Relaxed point defects in ZrBi2O4Se (P4/mmm)

Each is one defect in a periodic cell, named by the atoms that it adds and removes. Nearby atoms may have rearranged, and its site needn't be the most stable one. Unless it was free, the lattice is the bulk crystal's, which may come from another functional.

One Bi vacancy (Bi15O32Se8Zr8, net moment 2.2 μB), relaxed in r2SCAN:
63
Lattice="-7.5001 -7.5001 0 7.5001 -7.5001 0 0 7.5001 8.82" pbc="T T T"
Zr 0.07 -11.319 0.041
Zr -0.004 -7.503 0.011
Zr 3.754 -7.503 0.011
Zr -7.43 -7.431 0.041
Zr -3.82 -7.431 0.041
Zr -3.82 -3.819 0.041
Zr -0.004 -3.747 0.011
Zr 3.754 -3.747 0.011
O -0.113 -13.125 1.109
O 1.875 -11.137 1.109
O -5.625 -7.613 1.109
O -3.637 -5.625 1.109
O -1.878 -11.228 1.278
O -3.729 -9.377 1.278
O -0.022 -9.373 1.278
O 3.772 -9.373 1.278
O -1.872 -7.522 1.278
O 1.875 -7.512 1.269
O 5.623 -7.522 1.278
O -0.012 -5.625 1.269
O 3.762 -5.625 1.269
O -1.872 -3.728 1.278
O 1.875 -3.738 1.269
O -0.022 -1.877 1.278
Bi 1.875 -9.481 2.517
Bi -1.875 -9.375 2.544
Bi -1.982 -5.625 2.516
Bi 1.875 -5.625 2.519
Bi 5.732 -5.625 2.516
Bi -1.875 -1.875 2.544
Bi 1.875 -1.769 2.517
Se -0.012 -7.513 4.423
Se -0.012 -3.737 4.423
Se 3.762 -3.737 4.423
Se -3.738 -0.013 4.423
Se -3.756 -3.756 4.459
Se 0.006 0.006 4.459
Se 3.744 0.006 4.459
Se 0.006 3.744 4.459
Bi 1.875 -5.625 6.189
Bi 1.875 1.875 6.219
Bi -1.885 -5.625 6.298
Bi -5.625 -1.885 6.298
Bi -1.875 -1.875 6.319
Bi 1.875 -1.865 6.298
Bi 5.625 -1.875 6.319
Bi -1.865 1.875 6.298
O 0.04 -5.625 7.486
O 1.875 -3.789 7.486
O -5.625 0.039 7.486
O -3.79 1.875 7.486
O -1.884 -3.765 7.594
O -3.766 -1.883 7.594
O 0.015 -1.867 7.594
O 3.735 -1.867 7.594
O -1.867 0.015 7.594
O 1.875 0.004 7.589
O 5.617 0.015 7.594
O 0.004 1.875 7.589
O 3.746 1.875 7.589
O -1.867 3.735 7.594
O 1.875 3.746 7.589
O 0.015 5.617 7.594
